Relaxed structures from a DFT study of the gas-phase addition MoOCl3 + BH3 → MoH(BH2O)Cl3

They can include metastable forms and fragments. Learned potentials proposed many of the starting structures.

A free molecule (1 B, 3 Cl, 3 H, 1 Mo and 1 O atoms, doublet), relaxed in ωB97X-D3(BJ):
9
pbc="F F F"
Mo 0.298 0.347 0.606
B -0.894 -1.029 -0.902
H -1.476 -1.7 -1.691
H -0.105 -0.136 -1.336
O -0.954 -1.08 0.431
Cl 0.744 0.88 2.749
Cl -0.967 2.222 0.361
Cl 2.323 -0.669 0.396
H 1.03 1.164 -0.613

The reactants' complex (1 B, 3 Cl, 3 H, 1 Mo and 1 O atoms, doublet), relaxed in ωB97X-D3(BJ):
9
pbc="F F F"
Mo -0.546 0.48 0.765
Cl -0.335 0.328 3.023
Cl 1.749 -0.126 0.506
Cl -2.536 -0.604 0.696
O -0.802 2.044 0.394
B 0.841 -0.472 -1.161
H 0.992 -1.615 -1.472
H -0.42 -0.456 -0.828
H 1.057 0.422 -1.922

An intermediate (1 B, 3 Cl, 3 H, 1 Mo and 1 O atoms, doublet), relaxed in ωB97X-D3(BJ):
9
pbc="F F F"
Mo -0.439 -0.06 0.845
Cl -0.992 1.071 2.715
Cl 0.716 -1.71 1.791
Cl -2.487 -0.642 0.199
O 0.397 1.194 -0.002
B 0.708 0.278 -1.24
H 0.135 -0.82 -0.818
H 0.082 0.643 -2.192
H 1.881 0.047 -1.298

A free molecule (1 B, 3 Cl, 3 H, 1 Mo and 1 O atoms, doublet), relaxed in ωB97X-V:
9
pbc="F F F"
Mo 0.294 0.342 0.594
B -0.893 -1.026 -0.884
H -1.458 -1.677 -1.702
H -0.089 -0.121 -1.288
O -0.963 -1.089 0.444
Cl 0.736 0.871 2.752
Cl -0.969 2.225 0.345
Cl 2.328 -0.669 0.381
H 1.013 1.146 -0.643
